Relaxed structures from a DFT study of ZnCl2 adsorbed on hydroxylated wurtzite ZnO(0001), with 5.6 bridging OH per nm²

They can include metastable forms and reference structures, such as a clean host or a free molecule. Learned potentials proposed many of the starting structures, and made any amorphous part.

A slab (Cl2H12O54Zn49), relaxed in r2SCAN+rVV10 with the first 54 atoms held:
117
Lattice="11.174 0 0 -5.587 9.677 0 0 0 33" pbc="T T F"
H 0.863 1.576 5
H 6.45 1.576 5
H 0.863 4.802 5
H 6.45 4.801 5
H 0.863 8.027 5
H 6.45 8.027 5
O 0.86 1.577 5.964
O 6.447 1.577 5.964
O 3.672 3.197 5.997
O 9.259 3.197 5.997
O 0.86 4.803 5.964
O 6.447 4.803 5.964
O -1.915 6.423 5.997
O 3.672 6.423 5.997
O 0.86 8.028 5.964
O 6.447 8.029 5.964
O -1.915 9.648 5.997
O 3.672 9.649 5.997
Zn 4.475 1.585 6.592
Zn 10.062 1.585 6.592
Zn 1.898 3.19 6.626
Zn 7.486 3.19 6.626
Zn -1.112 4.81 6.592
Zn 4.475 4.81 6.592
Zn -3.688 6.416 6.626
Zn 1.899 6.416 6.626
Zn -1.112 8.036 6.592
Zn 4.475 8.036 6.592
Zn -3.688 9.642 6.626
Zn 1.898 9.642 6.626
O 4.606 1.587 8.586
O 10.193 1.587 8.586
O 1.752 3.179 8.559
O 7.339 3.179 8.559
O -0.981 4.812 8.586
O 4.606 4.812 8.586
O 1.752 6.405 8.559
O 7.339 6.405 8.559
O -0.981 8.038 8.586
O 4.606 8.038 8.586
O -3.836 9.63 8.559
O 1.752 9.63 8.559
Zn 3.638 3.2 9.166
Zn 9.225 3.2 9.166
Zn -1.949 6.425 9.166
Zn 3.638 6.425 9.166
Zn -1.949 9.651 9.166
Zn 3.638 9.651 9.166
Zn 0.864 1.565 9.272
Zn 6.451 1.565 9.272
Zn 0.864 4.791 9.272
Zn 6.451 4.79 9.272
Zn 0.864 8.016 9.272
Zn 6.451 8.016 9.272
O 3.6 0.005 11.136
O 3.596 3.157 11.139
O 9.171 3.209 11.131
O 3.621 6.383 11.129
O -1.972 6.455 11.126
O 3.582 9.628 11.135
O 0.835 1.579 11.202
O 0.87 4.795 11.21
O 6.478 4.829 11.236
O 0.896 8.003 11.238
O 6.457 8.034 11.208
O 6.469 1.575 11.264
Zn 10.116 1.58 11.707
Zn -1.034 4.823 11.697
Zn 4.562 4.762 11.717
Zn 4.556 8.015 11.704
Zn -1.024 8.073 11.706
Zn 4.562 1.583 11.82
Zn 1.764 3.172 11.906
Zn 7.372 3.213 11.934
Zn 1.814 6.37 11.908
Zn 7.397 6.459 11.914
Zn 1.784 9.62 11.941
Zn -3.823 9.658 11.892
O 10.004 1.579 13.633
O -1.076 4.876 13.624
O 4.523 7.964 13.631
O -1.001 8.168 13.642
O 4.582 4.658 13.654
O 1.71 0.011 13.839
O 4.6 1.575 13.789
O 1.693 3.153 13.858
O 1.877 6.291 13.901
O -3.717 6.546 13.906
O 7.374 3.295 13.96
O 1.784 9.546 13.984
Zn -1.872 3.249 14.34
Zn 3.78 6.309 14.338
Zn -1.817 6.529 14.344
Zn 3.718 9.587 14.342
Zn 3.585 0.004 14.373
Zn 3.576 3.151 14.401
Zn 6.374 4.954 14.411
Zn 0.786 7.875 14.401
Zn 0.621 1.572 14.55
Zn 6.445 1.583 14.481
Zn 0.678 4.76 14.551
Zn 6.285 8.087 14.573
O -0.197 6.524 15.648
O -0.306 3.224 15.69
O 5.383 6.3 15.656
O 5.292 9.622 15.676
O 3.617 3.151 16.345
O 6.261 1.721 16.399
H -0.436 3.251 16.643
H 5.278 6.113 16.595
H -0.335 6.73 16.578
H 5.256 9.606 16.636
Cl -2.067 9.409 16.653
H 2.785 3.375 16.771
H 7.002 1.526 16.977
Zn 4.575 1.792 17.373
Cl 4.633 1.952 19.517

A slab (Cl2H12O54Zn49), relaxed in r2SCAN+rVV10 with the first 54 atoms held:
117
Lattice="11.174 0 0 -5.587 9.677 0 0 0 33" pbc="T T F"
H 0.863 1.576 5
H 6.45 1.576 5
H 0.863 4.802 5
H 6.45 4.801 5
H 0.863 8.027 5
H 6.45 8.027 5
O 0.86 1.577 5.964
O 6.447 1.577 5.964
O 3.672 3.197 5.997
O 9.259 3.197 5.997
O 0.86 4.803 5.964
O 6.447 4.803 5.964
O -1.915 6.423 5.997
O 3.672 6.423 5.997
O 0.86 8.028 5.964
O 6.447 8.029 5.964
O -1.915 9.648 5.997
O 3.672 9.649 5.997
Zn 4.475 1.585 6.592
Zn 10.062 1.585 6.592
Zn 1.898 3.19 6.626
Zn 7.486 3.19 6.626
Zn -1.112 4.81 6.592
Zn 4.475 4.81 6.592
Zn -3.688 6.416 6.626
Zn 1.899 6.416 6.626
Zn -1.112 8.036 6.592
Zn 4.475 8.036 6.592
Zn -3.688 9.642 6.626
Zn 1.898 9.642 6.626
O 4.606 1.587 8.586
O 10.193 1.587 8.586
O 1.752 3.179 8.559
O 7.339 3.179 8.559
O -0.981 4.812 8.586
O 4.606 4.812 8.586
O 1.752 6.405 8.559
O 7.339 6.405 8.559
O -0.981 8.038 8.586
O 4.606 8.038 8.586
O -3.836 9.63 8.559
O 1.752 9.63 8.559
Zn 3.638 3.2 9.166
Zn 9.225 3.2 9.166
Zn -1.949 6.425 9.166
Zn 3.638 6.425 9.166
Zn -1.949 9.651 9.166
Zn 3.638 9.651 9.166
Zn 0.864 1.565 9.272
Zn 6.451 1.565 9.272
Zn 0.864 4.791 9.272
Zn 6.451 4.79 9.272
Zn 0.864 8.016 9.272
Zn 6.451 8.016 9.272
O 3.601 0.005 11.136
O 3.597 3.156 11.14
O 9.169 3.209 11.133
O 3.621 6.382 11.129
O -1.97 6.455 11.126
O 3.585 9.628 11.132
O 0.836 1.58 11.202
O 0.871 4.793 11.21
O 6.479 4.827 11.238
O 0.895 8 11.235
O 6.457 8.034 11.207
O 6.469 1.576 11.264
Zn 10.117 1.581 11.707
Zn -1.033 4.823 11.697
Zn 4.561 4.761 11.716
Zn 4.556 8.016 11.702
Zn -1.023 8.073 11.706
Zn 4.563 1.581 11.82
Zn 1.766 3.171 11.908
Zn 7.371 3.211 11.939
Zn 1.813 6.37 11.908
Zn 7.398 6.459 11.912
Zn 1.786 9.618 11.935
Zn -3.823 9.658 11.89
O 10.006 1.58 13.633
O -1.075 4.876 13.624
O 4.525 7.966 13.629
O -0.999 8.168 13.642
O 4.581 4.66 13.654
O 1.71 0.012 13.837
O 4.602 1.57 13.79
O 1.698 3.152 13.861
O 1.876 6.29 13.902
O -3.714 6.545 13.905
O 7.371 3.291 13.976
O 1.788 9.54 13.965
Zn -1.869 3.248 14.338
Zn 3.779 6.313 14.334
Zn -1.814 6.53 14.345
Zn 3.717 9.587 14.344
Zn 3.584 0.001 14.37
Zn 3.58 3.148 14.404
Zn 6.371 4.959 14.406
Zn 0.789 7.88 14.405
Zn 6.447 1.575 14.48
Zn 0.623 1.573 14.552
Zn 0.681 4.759 14.55
Zn 6.285 8.088 14.573
O -0.196 6.529 15.649
O -0.306 3.226 15.69
O 5.385 6.305 15.654
O 5.292 9.623 15.674
O 3.679 3.111 16.341
O 6.274 1.517 16.403
H -0.423 3.252 16.644
H 5.286 6.131 16.596
H -0.336 6.745 16.577
H 5.251 9.604 16.634
Cl -2.103 9.378 16.651
H 2.912 3.434 16.821
H 7.029 1.701 16.965
Zn 4.59 1.712 17.366
Cl 4.657 1.999 19.498

A slab (Cl2H12O54Zn49), relaxed in r2SCAN+rVV10 with the first 54 atoms held:
117
Lattice="11.174 0 0 -5.587 9.677 0 0 0 33" pbc="T T F"
H 0.863 1.576 5
H 6.45 1.576 5
H 0.863 4.802 5
H 6.45 4.801 5
H 0.863 8.027 5
H 6.45 8.027 5
O 0.86 1.577 5.964
O 6.447 1.577 5.964
O 3.672 3.197 5.997
O 9.259 3.197 5.997
O 0.86 4.803 5.964
O 6.447 4.803 5.964
O -1.915 6.423 5.997
O 3.672 6.423 5.997
O 0.86 8.028 5.964
O 6.447 8.029 5.964
O -1.915 9.648 5.997
O 3.672 9.649 5.997
Zn 4.475 1.585 6.592
Zn 10.062 1.585 6.592
Zn 1.898 3.19 6.626
Zn 7.486 3.19 6.626
Zn -1.112 4.81 6.592
Zn 4.475 4.81 6.592
Zn -3.688 6.416 6.626
Zn 1.899 6.416 6.626
Zn -1.112 8.036 6.592
Zn 4.475 8.036 6.592
Zn -3.688 9.642 6.626
Zn 1.898 9.642 6.626
O 4.606 1.587 8.586
O 10.193 1.587 8.586
O 1.752 3.179 8.559
O 7.339 3.179 8.559
O -0.981 4.812 8.586
O 4.606 4.812 8.586
O 1.752 6.405 8.559
O 7.339 6.405 8.559
O -0.981 8.038 8.586
O 4.606 8.038 8.586
O -3.836 9.63 8.559
O 1.752 9.63 8.559
Zn 3.638 3.2 9.166
Zn 9.225 3.2 9.166
Zn -1.949 6.425 9.166
Zn 3.638 6.425 9.166
Zn -1.949 9.651 9.166
Zn 3.638 9.651 9.166
Zn 0.864 1.565 9.272
Zn 6.451 1.565 9.272
Zn 0.864 4.791 9.272
Zn 6.451 4.79 9.272
Zn 0.864 8.016 9.272
Zn 6.451 8.016 9.272
O 9.186 0.007 11.14
O 3.586 3.207 11.13
O 9.186 3.154 11.14
O -1.97 6.387 11.127
O 3.618 6.451 11.127
O -2 9.63 11.129
O 6.428 1.575 11.208
O 0.893 4.83 11.233
O 6.46 4.787 11.212
O 0.873 8.039 11.212
O 6.479 7.996 11.233
O 0.885 1.575 11.261
Zn 4.532 1.581 11.71
Zn -1.026 4.764 11.704
Zn 4.556 4.818 11.701
Zn -1.031 8.019 11.7
Zn 4.561 8.074 11.707
Zn 10.154 1.58 11.823
Zn 1.788 3.214 11.928
Zn 7.358 3.168 11.914
Zn 7.397 6.368 11.908
Zn 1.811 6.459 11.909
Zn -3.799 9.613 11.925
Zn 1.769 9.658 11.913
O 4.415 1.58 13.635
O -1.007 4.676 13.638
O 4.511 4.86 13.628
O -1.077 7.976 13.627
O 4.58 8.162 13.64
O 10.214 1.579 13.793
O 7.299 0.005 13.87
O 7.303 3.147 13.872
O 7.454 6.287 13.903
O 1.869 6.542 13.902
O 1.779 3.294 13.956
O -3.807 9.535 13.95
Zn -1.815 6.317 14.324
Zn 3.773 6.519 14.327
Zn 9.18 0.002 14.402
Zn 3.705 3.239 14.362
Zn 9.184 3.158 14.402
Zn 0.778 4.955 14.405
Zn 6.366 7.877 14.405
Zn -1.881 9.597 14.361
Zn 0.875 1.575 14.451
Zn 6.202 1.577 14.558
Zn 6.266 4.751 14.556
Zn 0.679 8.079 14.557
O -0.204 6.314 15.648
O 5.286 3.217 15.687
O 5.382 6.526 15.65
O -0.303 9.619 15.688
O -1.701 3.19 16.322
O 3.838 9.662 16.328
H 5.168 3.214 16.642
H -0.307 6.126 16.586
H 5.275 6.719 16.587
H -0.426 9.627 16.642
Cl 1.169 1.546 16.739
H 8.792 3.595 16.866
H 3.127 9.292 16.859
Zn 10.061 1.579 17.292
Cl 9.286 1.601 19.316

A slab (H12O54Zn48), relaxed in r2SCAN+rVV10 with the first 54 atoms held:
114
Lattice="11.174 0 0 -5.587 9.677 0 0 0 29" pbc="T T F"
H 0.863 1.576 5
H 6.45 1.576 5
H 0.863 4.802 5
H 6.45 4.801 5
H 0.863 8.027 5
H 6.45 8.027 5
O 0.86 1.577 5.964
O 6.447 1.577 5.964
O 3.672 3.197 5.997
O 9.259 3.197 5.997
O 0.86 4.803 5.964
O 6.447 4.803 5.964
O -1.915 6.423 5.997
O 3.672 6.423 5.997
O 0.86 8.028 5.964
O 6.447 8.029 5.964
O -1.915 9.648 5.997
O 3.672 9.649 5.997
Zn 4.475 1.585 6.592
Zn 10.062 1.585 6.592
Zn 1.898 3.19 6.626
Zn 7.486 3.19 6.626
Zn -1.112 4.81 6.592
Zn 4.475 4.81 6.592
Zn -3.688 6.416 6.626
Zn 1.899 6.416 6.626
Zn -1.112 8.036 6.592
Zn 4.475 8.036 6.592
Zn -3.688 9.642 6.626
Zn 1.898 9.642 6.626
O 4.606 1.587 8.586
O 10.193 1.587 8.586
O 1.752 3.179 8.559
O 7.339 3.179 8.559
O -0.981 4.812 8.586
O 4.606 4.812 8.586
O 1.752 6.405 8.559
O 7.339 6.405 8.559
O -0.981 8.038 8.586
O 4.606 8.038 8.586
O -3.836 9.63 8.559
O 1.752 9.63 8.559
Zn 3.638 3.2 9.166
Zn 9.225 3.2 9.166
Zn -1.949 6.425 9.166
Zn 3.638 6.425 9.166
Zn -1.949 9.651 9.166
Zn 3.638 9.651 9.166
Zn 0.864 1.565 9.272
Zn 6.451 1.565 9.272
Zn 0.864 4.791 9.272
Zn 6.451 4.79 9.272
Zn 0.864 8.016 9.272
Zn 6.451 8.016 9.272
O 3.59 0.008 11.14
O 3.576 3.216 11.115
O -1.944 6.44 11.132
O 3.623 6.401 11.112
O 3.595 9.605 11.142
O 0.846 1.523 11.207
O 9.169 3.203 11.153
O 0.857 4.793 11.193
O 6.507 4.8 11.238
O 0.882 8.024 11.225
O 6.457 8.04 11.232
O 6.465 1.578 11.263
Zn 4.535 1.625 11.73
Zn 10.124 1.567 11.697
Zn 4.578 4.801 11.7
Zn -1.028 8.078 11.706
Zn -1.019 4.809 11.756
Zn 4.555 7.993 11.77
Zn 1.733 3.161 11.856
Zn 1.808 6.377 11.874
Zn 7.412 6.449 11.881
Zn 1.793 9.623 11.925
Zn 7.374 3.186 11.98
Zn -3.8 9.638 11.979
O 10.019 1.541 13.624
O 4.659 4.75 13.622
O -1.015 8.188 13.649
O 4.494 1.779 13.668
O -1.009 4.832 13.69
O 4.505 7.895 13.708
O 1.634 3.082 13.784
O 1.827 6.354 13.812
O -3.66 6.511 13.863
O -3.775 9.634 13.976
O 1.783 9.586 13.969
O 7.351 3.189 14.081
Zn 3.491 3.329 14.284
Zn -1.763 6.502 14.309
Zn 0.79 7.899 14.349
Zn 3.718 9.558 14.326
Zn 3.721 0.111 14.399
Zn -1.84 3.21 14.356
Zn 6.431 4.95 14.375
Zn 0.624 1.541 14.542
Zn 6.281 1.513 14.458
Zn 3.702 6.239 14.509
Zn 6.294 8.019 14.581
Zn 0.821 4.753 14.687
O -0.297 3.156 15.73
O 2.796 4.676 15.701
O 5.57 6.321 15.713
O -0.199 6.584 15.691
O 5.28 9.614 15.701
O 5.079 0.608 15.85
H -0.183 9.641 16.485
H 2.956 4.547 16.64
H -0.303 6.672 16.642
H -0.419 3.104 16.681
H 5.571 6.247 16.671
H 5.175 9.643 16.655
